Relaxed crystal structures

Rb2ZnO2 (Ibam), relaxed in r2SCAN:
{"group": "Ibam", "cell": {"a": 6.241, "b": 11.031, "c": 5.468}, "sites": [["Rb", "8j", 0.149, 0.347, 0], ["Zn", "4a", 0, 0, 0.25], ["O", "8j", 0.1725, 0.0917, 0]]}

Cs2ZnO2 (Ibam), relaxed in r2SCAN:
{"group": "Ibam", "cell": {"a": 7.209, "b": 11.472, "c": 5.479}, "sites": [["Cs", "8j", 0.1741, 0.3502, 0], ["Zn", "4a", 0, 0, 0.25], ["O", "8j", 0.1486, 0.0883, 0]]}

Cs2ZnO2 (P21/c), relaxed in r2SCAN:
{"group": "P2_1/c", "cell": {"a": 6.822, "b": 11.716, "c": 6.325, "beta": 105.19}, "sites": [["Cs", "4e", 0.8445, 0.3457, 0.8739], ["Cs", "4e", 0.4018, 0.3651, 0.2041], ["Zn", "4e", 0.1805, 0.0475, 0.1001], ["O", "4e", 0.4244, 0.1127, 0.2231], ["O", "4e", -0.0281, 0.0805, 0.828]]}

CsRbZnO2 (C2/m), relaxed in r2SCAN:
{"group": "C2/m", "cell": {"a": 13.177, "b": 5.677, "c": 8.894, "beta": 131.01}, "sites": [["Cs", "4i", 0.0705, 0, 0.2923], ["Rb", "4i", 0.3268, 0, 0.9557], ["Zn", "4i", 0.3677, 0, 0.3561], ["O", "4i", 0.1977, 0, 0.117], ["O", "4i", 0.4753, 0, 0.6342]]}

CsRbZnO2 (Ima2), relaxed in r2SCAN:
{"group": "Ima2", "cell": {"a": 5.463, "b": 11.217, "c": 6.759}, "sites": [["Cs", "4b", 0.25, 0.3545, 0.162], ["Rb", "4b", 0.25, 0.6589, 0.832], ["Zn", "4a", 0, 0, 0.0289], ["O", "4b", 0.25, 0.0877, 0.193], ["O", "4b", 0.25, 0.9068, 0.8756]]}

Cs2ZnO2 (C2/m), relaxed in r2SCAN:
{"group": "C2/m", "cell": {"a": 12.779, "b": 6.098, "c": 8.161, "beta": 126.38}, "sites": [["Cs", "4i", 0.047, 0, 0.2791], ["Cs", "4i", 0.3236, 0, 0.9115], ["Zn", "4i", 0.3703, 0, 0.3673], ["O", "4i", 0.2044, 0, 0.1374], ["O", "4i", 0.4798, 0, 0.6535]]}

CsRbZnO2 (C2/m), relaxed in r2SCAN:
{"group": "I2/m", "cell": {"a": 6.69, "b": 5.473, "c": 11.251, "beta": 90.49}, "sites": [["Cs", "4i", 0.1493, 0, 0.3464], ["Rb", "4i", 0.8258, 0.5, 0.3484], ["Zn", "4g", 0, 0.2508, 0], ["O", "4i", 0.1721, 0, 0.0823], ["O", "4i", 0.8517, 0.5, 0.0972]]}

CsRb3Zn2O4 (Cm), relaxed in r2SCAN:
{"group": "Im", "cell": {"a": 6.468, "b": 5.47, "c": 11.157, "beta": 90.92}, "sites": [["Cs", "2a", 0.155, 0, 0.352], ["Rb", "2a", 0.8533, 0, 0.6625], ["Rb", "2a", 0.6622, 0, 0.1521], ["Rb", "2a", 0.3381, 0, 0.851], ["Zn", "4b", 0.0173, 0.2501, 0.0074], ["O", "2a", 0.1983, 0, 0.0911], ["O", "2a", 0.8466, 0, 0.9188], ["O", "2a", 0.6743, 0, 0.4128], ["O", "2a", 0.3614, 0, 0.6031]]}

CsRb3Zn2O4 (Cm), relaxed in PBE:
{"group": "Im", "cell": {"a": 6.738, "b": 5.541, "c": 11.194, "beta": 90.62}, "sites": [["Cs", "2a", 0.155, 0, 0.352], ["Rb", "2a", 0.842, 0, 0.6585], ["Rb", "2a", 0.664, 0, 0.1486], ["Rb", "2a", 0.3328, 0, 0.8481], ["Zn", "4b", 0.0145, 0.2501, 0.0035], ["O", "2a", 0.1903, 0, 0.0888], ["O", "2a", 0.8473, 0, 0.9149], ["O", "2a", 0.6719, 0, 0.4093], ["O", "2a", 0.3602, 0, 0.5993]]}

CsRb3Zn2O3(O2) (Cm), relaxed in r2SCAN:
{"group": "Im", "cell": {"a": 7.334, "b": 5.487, "c": 10.911, "beta": 85.11}, "sites": [["Cs", "2a", 0.17, 0, 0.352], ["Rb", "2a", 0.8359, 0, 0.642], ["Rb", "2a", 0.7001, 0, 0.1435], ["Rb", "2a", 0.3426, 0, 0.8327], ["Zn", "4b", 0.0266, 0.2628, -0.0222], ["O", "2a", 0.1573, 0, 0.0824], ["O", "2a", 0.9086, 0, 0.8958], ["O", "2a", 0.7036, 0, 0.4001], ["O", "2a", 0.3775, 0, 0.5781], ["O", "2a", 0.3587, 0, 0.0934]]}
